Relaxed structures from a DFT study of gaseous MoO2; name: molybdenum dioxide

They can include metastable forms and fragments. An ion may have rearranged or come apart. Learned potentials proposed many of the starting structures.

The cation of MoO2 (1 Mo and 2 O atoms, charge +1, doublet), relaxed in ωB97X-D3(BJ):
3
pbc="F F F"
Mo 0.263 0.554 0.22
O -1.243 -0.01 0.546
O 0.98 -0.545 -0.766

The anion of MoO2 (1 Mo and 2 O atoms, charge -1, quartet), relaxed in ωB97X-D3(BJ):
3
pbc="F F F"
Mo -0.359 0.165 0.279
O 0.843 1.349 -0.13
O -0.484 -1.514 -0.149
